Relaxed structures from a DFT study of the aqueous equilibrium [Ru(H2O)6]³⁺ + C7H5O2⁻ ⇌ [Ru(C7H5O2)(H2O)5]²⁺ + H2O; ligand, in any protonation state: benzoate

They can include metastable forms and fragments. Learned potentials proposed many of the starting structures.

A dissolved species (7 C, 15 H, 7 O and 1 Ru atoms, charge +2, doublet), relaxed in B3LYP-D4 in a continuum of water:
30
pbc="F F F"
Ru -1.491 1.033 1.271
O -0.33 -0.002 0.053
C 0.969 -0.124 0.11
C 1.568 -0.975 -0.955
C 2.958 -1.185 -0.966
C 3.538 -1.98 -1.955
C 2.735 -2.568 -2.94
C 1.35 -2.362 -2.934
C 0.766 -1.569 -1.945
O 1.675 0.419 0.978
H 3.578 -0.724 -0.196
H 4.618 -2.141 -1.959
H 3.19 -3.19 -3.715
H 0.724 -2.821 -3.702
H -0.312 -1.407 -1.938
O -3.074 0.263 0.117
O -1.676 -0.568 2.518
O -1.346 2.676 0.075
O 0.06 1.715 2.481
O -2.819 2.061 2.483
H -2.767 -0.138 -0.716
H -3.746 0.919 -0.137
H -0.887 -0.82 3.032
H -2.052 -1.382 2.137
H -0.487 3.136 0.062
H -1.638 2.576 -0.849
H 0.867 1.321 2.019
H 0.164 2.682 2.467
H -3.666 2.348 2.098
H -2.47 2.805 3.005

A dissolved species (7 C, 13 H, 6 O and 1 Ru atoms, charge +2, doublet), relaxed in B3LYP-D4 in a continuum of water:
27
pbc="F F F"
Ru 2.054 0.296 -0.151
O 0.425 -0.916 -0.408
C -0.369 -0.009 0.044
C -1.814 -0.19 0.161
C -2.398 -1.414 -0.209
C -3.777 -1.58 -0.094
C -4.571 -0.53 0.386
C -3.989 0.689 0.754
C -2.611 0.864 0.644
O 0.238 1.073 0.382
H -1.771 -2.226 -0.581
H -4.237 -2.529 -0.378
H -5.652 -0.664 0.474
H -4.613 1.504 1.127
H -2.147 1.81 0.927
O 2.303 -0.41 1.739
O 3.463 1.784 0.284
O 1.822 1.045 -2.025
O 3.713 -0.786 -0.829
H 2.583 0.977 -2.63
H 3.178 -0.768 1.977
H 4.257 1.818 -0.28
H 3.606 -1.753 -0.806
H 1.018 0.815 -2.527
H 3.099 2.687 0.294
H 1.624 -0.995 2.122
H 4.566 -0.594 -0.398

A dissolved species (7 C, 15 H, 7 O and 1 Ru atoms, charge +2, doublet), relaxed in B3LYP-D4 in a continuum of water:
30
pbc="F F F"
Ru -1.386 -1.012 -1.401
O -0.273 0.074 -0.18
C 0.891 -0.242 0.321
C 1.5 0.794 1.2
C 2.749 0.544 1.794
C 3.336 1.504 2.619
C 2.681 2.72 2.854
C 1.438 2.974 2.263
C 0.847 2.016 1.438
O 1.469 -1.321 0.096
H 3.254 -0.404 1.607
H 4.306 1.306 3.08
H 3.142 3.471 3.5
H 0.928 3.923 2.445
H -0.121 2.212 0.975
O -2.364 -1.858 0.172
O -0.059 -2.614 -1.501
O -2.69 0.64 -1.388
O -2.636 -2.035 -2.698
O -0.449 -0.211 -3.024
H -2.775 -1.253 0.817
H -2.517 -2.999 -2.768
H -2.443 1.303 -0.718
H 0.442 -0.546 -3.23
H -0.425 -3.44 -1.141
H -3.62 0.415 -1.208
H 0.671 -2.314 -0.872
H -1.885 -2.542 0.676
H -3.593 -1.866 -2.639
H -0.419 0.761 -3.086

A dissolved species (7 C, 15 H, 7 O and 1 Ru atoms, charge +2, doublet), relaxed in B3LYP-D4 in a continuum of water:
30
pbc="F F F"
Ru -1.294 -1.006 -1.424
O -0.211 0.094 -0.191
C 0.816 -0.291 0.519
C 1.42 0.768 1.375
C 2.493 0.439 2.22
C 3.075 1.419 3.026
C 2.591 2.732 2.99
C 1.522 3.065 2.15
C 0.935 2.087 1.345
O 1.273 -1.447 0.5
H 2.866 -0.586 2.243
H 3.908 1.159 3.683
H 3.049 3.5 3.62
H 1.145 4.09 2.122
H 0.103 2.344 0.689
O -2.451 -1.655 0.122
O -0.085 -2.695 -1.279
O -2.525 0.694 -1.581
O -2.507 -2.036 -2.748
O -0.145 -0.386 -2.988
H -2.954 -0.977 0.61
H -2.529 -3.007 -2.679
H -2.688 0.987 -2.495
H -0.562 0.193 -3.651
H -0.561 -3.484 -0.968
H -2.147 1.465 -1.122
H 0.556 -2.427 -0.547
H -2.025 -2.234 0.779
H -3.427 -1.732 -2.851
H 0.357 -1.072 -3.466

A dissolved species (7 C, 15 H, 7 O and 1 Ru atoms, charge +2, doublet), relaxed in B3LYP-D4 in a continuum of water:
30
pbc="F F F"
Ru -1.649 -0.129 -1.478
O -0.064 0.083 -0.317
C 0.023 -0.177 0.96
C 1.36 0.077 1.564
C 1.559 -0.192 2.929
C 2.805 0.039 3.513
C 3.86 0.539 2.738
C 3.666 0.808 1.378
C 2.422 0.578 0.79
O -0.924 -0.607 1.642
H 0.734 -0.581 3.527
H 2.956 -0.172 4.574
H 4.835 0.719 3.197
H 4.489 1.198 0.775
H 2.268 0.786 -0.269
O -2.909 -0.807 0.035
O -0.382 0.554 -3.012
O -2.209 1.802 -1.14
O -3.235 -0.293 -2.799
O -1.161 -2.07 -1.858
H -3.934 -0.932 -2.574
H -3.646 -0.2 0.221
H -0.268 -2.246 -2.206
H -0.355 -0.017 -3.8
H -1.567 2.497 -1.371
H -1.327 -2.711 -1.142
H 0.543 0.632 -2.713
H -2.566 2.014 -0.259
H -3.03 -0.407 -3.744
H -2.295 -0.784 0.836

A dissolved species (7 C, 15 H, 7 O and 1 Ru atoms, charge +2, doublet), relaxed in B3LYP-D4 in a continuum of water:
30
pbc="F F F"
Ru 0.704 -0.042 -2.1
O -0.121 -0.008 -0.304
C 0.484 -0.097 0.85
C -0.417 -0.087 2.036
C 0.141 -0.147 3.324
C -0.688 -0.148 4.446
C -2.078 -0.092 4.289
C -2.639 -0.032 3.008
C -1.814 -0.028 1.883
O 1.718 -0.187 0.977
H 1.225 -0.193 3.439
H -0.25 -0.194 5.446
H -2.727 -0.096 5.169
H -3.724 0.01 2.886
H -2.247 0.018 0.884
O 0.998 1.973 -2.053
O 2.64 -0.366 -1.405
O -1.258 0.19 -2.825
O 1.429 -0.082 -4.037
O 0.455 -2.063 -2.207
H 1.666 2.302 -1.424
H 0.891 0.34 -4.731
H 2.516 -0.291 -0.406
H -1.369 0.924 -3.454
H 0.999 -2.606 -1.607
H 0.208 2.536 -1.96
H -1.905 0.35 -2.114
H 2.353 0.186 -4.181
H 3.268 0.328 -1.67
H -0.459 -2.398 -2.159

A dissolved species (7 C, 15 H, 7 O and 1 Ru atoms, charge +2, doublet), relaxed in B3LYP-D4 in a continuum of water:
30
pbc="F F F"
Ru -0.951 -1.474 1.286
O 0.043 -0.286 0.058
C -0.177 0.98 -0.175
C 0.763 1.613 -1.141
C 1.801 0.872 -1.731
C 2.674 1.487 -2.631
C 2.516 2.841 -2.946
C 1.483 3.584 -2.36
C 0.609 2.973 -1.46
O -1.094 1.629 0.358
H 1.922 -0.183 -1.484
H 3.479 0.908 -3.088
H 3.201 3.321 -3.65
H 1.36 4.641 -2.605
H -0.197 3.547 -1
O 0.407 -2.958 0.67
O 0.257 -0.926 2.834
O -2.301 -0.016 1.908
O -2.179 -2.03 -0.242
O -1.875 -2.82 2.554
H 1.097 -2.605 0.08
H 0.882 -3.393 1.4
H 1.215 -1.057 2.715
H 0.127 -0.029 3.193
H -3.222 -0.212 1.665
H -2.012 0.779 1.356
H -3.13 -1.844 -0.144
H -2.087 -2.939 -0.581
H -2.792 -2.636 2.824
H -1.821 -3.767 2.334

A dissolved species (7 C, 15 H, 7 O and 1 Ru atoms, charge +2, doublet), relaxed in B3LYP-D4 in a continuum of water:
30
pbc="F F F"
Ru 0.741 1.59 1.285
O -0.001 0.044 0.3
C 0.135 -0.221 -0.971
C -0.556 -1.457 -1.434
C -0.473 -1.824 -2.788
C -1.113 -2.978 -3.24
C -1.841 -3.772 -2.344
C -1.926 -3.41 -0.995
C -1.287 -2.256 -0.538
O 0.785 0.49 -1.758
H 0.096 -1.202 -3.481
H -1.046 -3.26 -4.293
H -2.342 -4.676 -2.7
H -2.494 -4.029 -0.296
H -1.353 -1.972 0.512
O 1.745 2.399 -0.35
O 1.467 3.152 2.43
O 2.367 0.475 1.805
O -0.869 2.729 0.775
O -0.264 0.786 2.949
H 2.712 2.388 -0.252
H 1.512 1.738 -1.077
H 1.693 3.976 1.964
H 0.975 3.398 3.233
H 2.427 0.183 2.732
H 3.245 0.807 1.541
H -1.751 2.381 1
H -0.907 3.051 -0.144
H -0.825 1.422 3.428
H -0.85 0.047 2.708

A dissolved species with 12 outer waters (7 C, 39 H, 19 O and 1 Ru atoms, charge +2, doublet), relaxed in B3LYP-D4 in a continuum of water:
66
pbc="F F F"
Ru 0.125 -0.562 -0.331
O 1.33 0.596 0.79
C 2.437 0.294 1.383
C 3.126 1.424 2.073
C 4.423 1.238 2.58
C 5.081 2.287 3.223
C 4.447 3.527 3.37
C 3.152 3.715 2.874
C 2.493 2.669 2.225
O 2.92 -0.861 1.414
H 4.912 0.27 2.463
H 6.092 2.139 3.61
H 4.963 4.347 3.875
H 2.653 4.68 2.994
H 1.48 2.809 1.848
O -0.768 -1.292 1.374
O 1.477 -2.155 -0.354
O -1.21 1.068 -0.395
O -1.233 -1.59 -1.444
O 1.063 0.06 -2.019
H -1.481 -0.71 1.741
H -0.984 -2.478 -1.826
H -0.752 1.958 -0.399
H 1.248 -0.686 -2.669
H 1.102 -3.047 -0.123
H -1.852 1.04 0.357
H 2.139 -1.903 0.342
H -0.13 -1.588 2.101
H -2.178 -1.587 -1.114
H 0.686 0.851 -2.517
O -1.124 5.724 -0.105
H -1.781 5.644 0.605
H -1.62 6.088 -0.856
O -3.706 -1.4 -0.472
H -4.158 -2.235 -0.276
H -4.284 -0.909 -1.115
O -2.9 0.269 1.52
H -3.538 0.636 2.149
H -3.394 -0.332 0.907
O -2.45 0.967 -2.894
H -2.088 0.972 -1.978
H -2.158 0.112 -3.25
O -5.007 0.101 -2.299
H -5.552 0.81 -1.923
H -4.165 0.538 -2.575
O -1.97 -3.847 1.105
H -2.191 -4.132 2.005
H -1.671 -2.918 1.201
O 0.378 -4.571 0.008
H 0.843 -5.323 0.403
H -0.476 -4.459 0.503
O -0.295 -3.826 -2.501
H -0.019 -4.312 -1.686
H -0.859 -4.429 -3.008
O 0.11 2.205 -3.225
H 0.107 2.766 -2.415
H -0.826 1.936 -3.329
O 0.979 -2.099 3.132
H 1.805 -1.86 2.666
H 0.984 -3.068 3.18
O 0.077 3.36 -0.703
H 0.955 3.386 -0.292
H -0.359 4.221 -0.476
O 1.484 -1.993 -3.618
H 1.231 -1.836 -4.54
H 0.875 -2.698 -3.297
